Relaxed structures: Pnma CaSnO3(010) on Pm-3m SrTiO3(100)

1 cell of CaSnO3(010) on 2 of SrTiO3(100), with [100] along [011]; the film is strained by +0.1% and −2.9% in the plane and +1.2% along its normal. The learned potential PET-MAD placed the film on the substrate, for up to three pairs of terminations. DFT then relaxed up to 6 Å on each side of the interface, with the rest of the substrate held and the rest of the film rigid, and the same atoms of each slab alone.

The interface (10 Ca, 60 O, 10 Sn, 10 Sr and 10 Ti atoms), relaxed in r2SCAN+rVV10:
100
Lattice="3.902 3.902 0 -3.902 3.902 0 0 0 51.2" pbc="T T F"
O 1.948 1.948 6.736
O 1.948 5.85 6.736
Sr -3.898 3.904 6.945
Sr 0.004 3.904 6.945
Ti -1.95 1.952 8.637
Ti 1.952 1.952 8.637
O -0.001 1.949 8.682
O -1.952 3.9 8.681
O 1.95 3.9 8.681
O -0.001 5.851 8.682
O 1.95 1.949 10.648
O 1.95 5.851 10.648
Sr -3.9 3.903 10.69
Sr 0.002 3.903 10.69
Ti -1.951 1.951 12.583
O 0 1.951 12.583
Ti 1.951 1.951 12.583
O -1.951 3.902 12.583
O 1.951 3.902 12.583
O 0 5.853 12.583
Sr 0 0 14.534
O -1.951 1.951 14.534
O 1.951 1.951 14.534
Sr 0 3.902 14.534
Ti -1.951 1.951 16.485
O 0 1.951 16.485
Ti 1.951 1.951 16.485
O -1.951 3.902 16.485
O 1.951 3.902 16.485
O 0 5.853 16.485
Sr 0 0 18.436
O -1.951 1.951 18.436
O 1.951 1.951 18.436
Sr 0 3.902 18.436
O 0.005 1.893 20.315
O 1.897 3.904 20.315
Ti 1.93 1.958 20.386
O -1.896 3.904 20.436
Ti 1.953 5.838 20.386
O 0.005 5.905 20.437
O -1.816 1.837 22.335
O 1.837 2.086 22.335
Sr 0.004 3.893 22.281
Sr 3.892 3.907 22.279
O -2.177 3.904 24.061
O 0.001 5.629 24.062
Ti -1.892 2.084 24.29
Ti -1.819 5.913 24.29
O -0.014 2.192 24.503
O 2.189 3.889 24.503
Ca 0.167 0.225 26.073
Ca 0.225 4.07 26.076
O -1.707 5.441 26.16
O 1.539 6.098 26.16
O 0.021 2.425 27.712
O 2.424 3.924 27.71
Sn -1.912 1.967 28.153
Sn 1.966 1.991 28.152
O -2.327 3.938 28.558
O 0.034 5.476 28.557
O -1.382 1.721 30.133
O 1.722 2.521 30.132
Ca -0.21 3.793 30.119
Ca -0.109 7.595 30.119
O -2.326 3.941 31.685
O 0.038 5.477 31.687
Sn -1.919 1.983 32.116
Sn 1.983 1.984 32.116
O 0.026 2.391 32.544
O 2.39 3.928 32.548
Ca 0.175 0.275 34.111
Ca 0.269 4.082 34.11
O -1.663 5.353 34.11
O 1.455 6.146 34.111
O 0.026 2.39 35.675
O 2.392 3.927 35.675
Sn -1.919 1.983 36.105
Sn 1.983 1.984 36.105
O -2.325 3.941 36.539
O 0.039 5.478 36.535
O -1.392 1.722 38.1
O 1.727 2.515 38.1
Ca -0.207 3.786 38.1
Ca -0.11 7.594 38.101
O -2.326 3.941 39.664
O 0.038 5.477 39.666
Sn -1.921 1.98 40.089
Sn 1.98 1.982 40.09
O 0.023 2.388 40.542
O 2.385 3.926 40.547
Ca 0.279 4.052 42.148
O -1.654 5.349 42.069
O 1.448 6.154 42.068
Ca 0.148 0.281 42.151
O 0.021 2.277 43.694
O 2.277 3.926 43.699
Sn -1.965 2.069 44.036
Sn -1.835 5.841 44.037
O -2.441 3.969 44.468
O 0.064 5.365 44.463

The strained slab of Pnma CaSnO3(010) alone (10 Ca, 30 O and 10 Sn atoms), relaxed in r2SCAN+rVV10:
50
Lattice="3.902 3.902 0 -3.902 3.902 0 0 0 32" pbc="T T F"
O -1.746 5.436 6.843
O 1.534 6.059 6.843
Ca -3.553 4.046 7.018
Ca 0.145 4.25 7.018
O 0.033 2.489 8.459
O 2.488 3.934 8.458
Sn -1.894 1.979 8.823
Sn 1.979 2.007 8.824
O -2.379 3.945 9.226
O 0.044 5.426 9.226
O -1.391 1.736 10.823
O 1.737 2.512 10.823
Ca -0.197 3.784 10.825
Ca -0.117 7.607 10.825
O -2.321 3.945 12.377
O 0.043 5.481 12.379
Sn -1.914 1.988 12.808
Sn 1.988 1.988 12.808
O 0.03 2.395 13.237
O 2.394 3.933 13.24
Ca 0.18 0.279 14.803
Ca 0.274 4.086 14.802
O -1.659 5.357 14.803
O 1.46 6.151 14.803
O 0.03 2.394 16.367
O 2.396 3.932 16.367
Sn -1.914 1.987 16.798
Sn 1.988 1.988 16.798
O -2.32 3.946 17.231
O 0.043 5.482 17.227
O -1.388 1.726 18.793
O 1.732 2.519 18.793
Ca -0.202 3.79 18.793
Ca -0.105 7.598 18.793
O -2.321 3.945 20.357
O 0.043 5.481 20.358
Sn -1.916 1.984 20.782
Sn 1.985 1.986 20.782
O 0.028 2.392 21.235
O 2.39 3.93 21.239
Ca 0.153 0.285 22.843
Ca 0.283 4.056 22.84
O -1.649 5.353 22.762
O 1.453 6.158 22.761
O 0.026 2.281 24.386
O 2.281 3.93 24.391
Sn -1.96 2.073 24.729
Sn -1.831 5.845 24.729
O -2.436 3.973 25.16
O 0.069 5.369 25.155

The interface (10 Ca, 60 O, 10 Sn, 10 Sr and 10 Ti atoms), relaxed in r2SCAN+rVV10:
100
Lattice="3.902 3.902 0 -3.902 3.902 0 0 0 51.2" pbc="T T F"
Ti 1.89 1.905 6.945
O 0.046 1.98 6.857
O -1.913 3.937 6.851
O 1.989 3.937 6.851
Ti 1.89 5.806 6.945
O 0.046 5.881 6.857
Sr -0.035 3.886 8.685
Sr 3.867 3.886 8.685
O -1.932 1.957 8.785
O -1.932 5.859 8.785
O 0.022 1.952 10.736
O -1.923 3.902 10.736
O 1.979 3.902 10.736
O 0.022 5.854 10.736
Ti 1.908 1.948 10.753
Ti 1.908 5.85 10.753
Sr 0 0 12.675
O -1.951 1.951 12.675
O 1.951 1.951 12.675
Sr 0 3.902 12.675
Ti -1.951 1.951 14.626
O 0 1.951 14.626
Ti 1.951 1.951 14.626
O -1.951 3.902 14.626
O 1.951 3.902 14.626
O 0 5.853 14.626
Sr 0 0 16.577
O -1.951 1.951 16.577
O 1.951 1.951 16.577
Sr 0 3.902 16.577
Ti -1.951 1.951 18.528
O 0 1.951 18.528
Ti 1.951 1.951 18.528
O -1.951 3.902 18.528
O 1.951 3.902 18.528
O 0 5.853 18.528
O -1.99 2.006 20.474
Sr -0.02 3.898 20.458
O -1.896 5.813 20.473
Sr -0.005 7.785 20.457
O 0.01 1.955 22.305
O 1.957 3.91 22.304
Ti 1.896 1.93 22.425
Ti 1.926 5.802 22.425
O -1.956 3.913 22.502
O 0.012 5.846 22.502
Sr -0.061 3.858 24.289
Sr -0.045 7.745 24.288
O -1.744 1.824 24.368
O 1.825 2.159 24.368
O -2.385 3.937 26.146
O 0.034 5.42 26.147
Sn -1.935 2.005 26.449
Sn -1.897 5.87 26.449
O 0.029 2.402 26.752
O 2.403 3.931 26.752
Ca 0.178 0.242 28.397
Ca 0.241 4.081 28.397
O -1.683 5.382 28.442
O 1.479 6.123 28.442
O 0.023 2.399 29.98
O 2.396 3.924 29.977
Sn -1.918 1.974 30.421
Sn 1.974 1.985 30.422
O -2.329 3.939 30.848
O 0.036 5.475 30.847
O -1.394 1.723 32.405
O 1.726 2.516 32.405
Ca -0.208 3.788 32.405
Ca -0.112 7.595 32.406
O -2.328 3.942 33.969
O 0.037 5.479 33.971
Sn -1.92 1.985 34.4
Sn 1.982 1.985 34.4
O 0.024 2.393 34.828
O 2.389 3.93 34.831
Ca 0.174 0.276 36.395
Ca 0.267 4.084 36.394
O -1.665 5.354 36.394
O 1.454 6.148 36.395
O 0.024 2.392 37.959
O 2.39 3.929 37.959
Sn -1.92 1.984 38.389
Sn 1.982 1.985 38.389
O -2.326 3.943 38.823
O 0.037 5.479 38.819
O -1.398 1.73 40.376
O 1.728 2.509 40.377
Ca -0.2 3.78 40.372
Ca -0.126 7.608 40.372
O -2.394 3.941 41.977
O 0.035 5.415 41.976
Sn -1.902 1.974 42.372
Sn 1.971 2.003 42.372
O 0.025 2.492 42.736
O 2.485 3.93 42.739
Ca -3.563 4.038 44.19
Ca 0.134 4.244 44.19
O -1.754 5.444 44.358
O 1.537 6.054 44.358

The strained slab of Pnma CaSnO3(010) alone (10 Ca, 30 O and 10 Sn atoms), relaxed in r2SCAN+rVV10:
50
Lattice="3.902 3.902 0 -3.902 3.902 0 0 0 32" pbc="T T F"
O -2.43 3.964 6.85
O 0.061 5.377 6.85
Sn -1.971 2.068 7.283
Sn -1.836 5.835 7.283
O 0.019 2.263 7.613
O 2.261 3.923 7.612
Ca 0.137 0.286 9.155
Ca 0.285 4.04 9.156
O -1.651 5.343 9.246
O 1.44 6.156 9.246
O 0.02 2.37 10.755
O 2.368 3.924 10.752
Sn -1.926 1.979 11.223
Sn 1.978 1.979 11.223
O -2.31 3.939 11.669
O 0.035 5.495 11.668
O -1.394 1.723 13.205
O 1.726 2.517 13.205
Ca -0.208 3.788 13.205
Ca -0.111 7.596 13.206
O -2.327 3.943 14.769
O 0.037 5.479 14.771
Sn -1.92 1.985 15.2
Sn 1.982 1.986 15.2
O 0.024 2.393 15.629
O 2.389 3.93 15.632
Ca 0.174 0.277 17.195
Ca 0.268 4.084 17.194
O -1.665 5.354 17.195
O 1.454 6.148 17.195
O 0.024 2.392 18.759
O 2.39 3.929 18.759
Sn -1.92 1.985 19.19
Sn 1.982 1.986 19.19
O -2.326 3.943 19.623
O 0.037 5.48 19.619
O -1.398 1.731 21.176
O 1.728 2.509 21.177
Ca -0.2 3.78 21.172
Ca -0.126 7.609 21.172
O -2.394 3.941 22.777
O 0.035 5.415 22.777
Sn -1.902 1.975 23.172
Sn 1.971 2.004 23.173
O 0.025 2.492 23.536
O 2.485 3.93 23.539
Ca -3.563 4.038 24.99
Ca 0.134 4.244 24.991
O -1.754 5.445 25.158
O 1.537 6.055 25.158

The interface (10 Ca, 60 O, 10 Sn, 10 Sr and 10 Ti atoms), relaxed in r2SCAN+rVV10:
100
Lattice="3.902 3.902 0 -3.902 3.902 0 0 0 51.2" pbc="T T F"
O 1.948 1.948 6.78
O 1.948 5.85 6.78
Sr -3.898 3.904 6.988
Sr 0.004 3.904 6.988
O -0.001 1.949 8.726
Ti -1.95 1.952 8.68
Ti 1.952 1.952 8.68
O -1.952 3.9 8.725
O 1.95 3.9 8.725
O -0.001 5.851 8.726
O 1.95 1.949 10.691
Sr -3.9 3.903 10.733
Sr 0.002 3.903 10.733
O 1.95 5.851 10.691
Ti -1.951 1.951 12.626
O 0 1.951 12.626
Ti 1.951 1.951 12.626
O -1.951 3.902 12.626
O 1.951 3.902 12.626
O 0 5.853 12.626
Sr 0 0 14.577
O -1.951 1.951 14.577
O 1.951 1.951 14.577
Sr 0 3.902 14.577
Ti -1.951 1.951 16.528
O 0 1.951 16.528
Ti 1.951 1.951 16.528
O -1.951 3.902 16.528
O 1.951 3.902 16.528
O 0 5.853 16.528
Sr 0 0 18.479
O -1.951 1.951 18.479
O 1.951 1.951 18.479
Sr 0 3.902 18.479
O -1.911 3.912 20.332
O 0.01 5.892 20.332
Ti -1.98 5.79 20.43
Ti 1.884 5.828 20.43
O 0.015 1.92 20.5
O 1.921 3.916 20.5
Sr -0.082 3.815 22.321
Sr 3.813 3.822 22.321
O -2.083 2.185 22.387
O -1.718 5.721 22.387
O 0.084 1.753 23.935
O 1.751 3.987 23.935
Ti 1.819 1.901 24.305
Ti 1.899 5.723 24.305
O -1.393 3.995 24.626
O 0.091 6.413 24.626
O -1.225 1.451 26.106
O 1.449 2.679 26.105
Sn -0.534 3.435 26.521
Sn -0.468 7.272 26.521
O -2.509 3.688 27.129
O -0.216 5.297 27.129
O -0.249 2.817 28.474
O 2.816 3.655 28.474
Ca -2.225 5.474 28.528
Ca 1.571 5.581 28.528
O -2.479 3.793 30.088
O -0.112 5.327 30.085
Sn -0.52 3.38 30.478
Sn 3.378 3.383 30.478
O -0.933 1.436 30.9
O 1.434 2.97 30.9
Ca 1.186 1.281 32.466
O -0.781 3.912 32.466
Ca 1.283 5.089 32.467
O 0.001 7.02 32.466
O -0.933 1.436 34.031
O 1.431 2.972 34.032
Sn -0.526 3.381 34.461
Sn 3.376 3.38 34.461
O -2.483 3.788 34.89
O -0.119 5.325 34.893
O -0.27 2.848 36.456
O 2.849 3.641 36.456
Ca -2.24 5.479 36.456
Ca 1.568 5.574 36.456
O -2.483 3.787 38.02
O -0.117 5.324 38.02
Sn -0.525 3.381 38.451
Sn 3.376 3.38 38.451
O -0.932 1.436 38.884
O 1.432 2.973 38.88
Ca 1.195 1.274 40.434
O -0.779 3.904 40.438
Ca 1.269 5.102 40.434
O -0.004 7.028 40.438
O -0.999 1.434 42.038
O 1.429 2.908 42.038
Sn -0.536 3.399 42.434
Sn -0.508 7.272 42.433
O -2.482 3.887 42.797
O -0.022 5.325 42.8
Ca 1.529 1.737 44.252
Ca 1.734 5.433 44.251
O -0.359 2.938 44.419
O 2.932 3.548 44.419
